Crystal record: CsLuRuH6 (F-43m)

This crystal was derived from NaLuRuH6 (F-43m; itself a constructed crystal) by replacing Na by Cs.

How was it computed?
Structure relaxed by r2SCAN in our DFT code. Also run on that structure: the hybrid HSE06 (our DFT code) and the hybrid HSEsol+SOC (our DFT code). Relaxed separately: PBEsol (our DFT code).

Computing times, on virtual CPUs of a shared AMD EPYC server
Method | k-points | One run
r2SCAN (our DFT code) | 6×6×6 | 24 s on 1 CPU
PBEsol (our DFT code) | 6×6×6 | 17 s on 1 CPU
r2SCAN+D3(BJ)-ATM (our DFT code) | 6×6×6 | 9.8 s on 1 CPU
HSE06 (our DFT code) | 4×4×4 | 36 s on 1 CPU
HSEsol+SOC (our DFT code) | 4×4×4 | 2.3 min on 2 CPUs
HSE06+BSE (VASP) | 7×7×7 | not given
One run is the wall time to compute the 9-atom cell from scratch, at fixed geometry with those k-points, plus any analysis of its bands, orbitals and charges, which differs between methods. The time of a method with +BSE in its name includes its semilocal bands and screening, but not the run whose gap it borrows.

A machine-learned potential finds that this structure, once disturbed, distorts and gains at least 277 meV per atom. HSEsol is HSE06's screened hybrid on PBEsol in place of PBE.

Where are the atoms?
The crystal is cubic (F-43m). Its primitive cell in fractional coordinates:
a, b, c = 5.417, 5.417, 5.417 Å; α, β, γ = 60°, 60°, 60°
H 0.9745 0.5255 0.5255
H 0.9745 0.9745 0.5255
H 0.5255 0.9745 0.9745
H 0.5255 0.5255 0.9745
H 0.5255 0.9745 0.5255
H 0.9745 0.5255 0.9745
Cs 0 0 0
Ru 0.75 0.75 0.75
Lu 0.5 0.5 0.5

What does the calculation predict?
Property | r2SCAN | HSE06 | PBEsol | HSEsol+SOC
Band gap (eV) | 2.20 | 3.13 | 1.78 | 2.90
Formation energy (eV/atom) | −0.182 | n/a | −0.172 | n/a
Volume per atom (Å³) | 12.49 | n/a | 12.08 | n/a
Harmonic-mean electron mass (m_e) | 1.372 | n/a | 1.253 | n/a
Harmonic-mean hole mass (m_e) | 3.11 | n/a | 2.87 | n/a
Mean electronic permittivity | 5.19 | n/a | 5.97 | n/a

In r2SCAN the gap is indirect; the valence edge is mainly Ru d; the conduction edge is mainly Lu d and Ru d. Local-orbital vdW-DF2 in the program SIESTA disagrees on the volume per atom, giving 13.55 Å³.

What is known of its stability?
At 0 K, r2SCAN finds it unstable, with imaginary vibration at the zone centre (down to 289i cm⁻¹).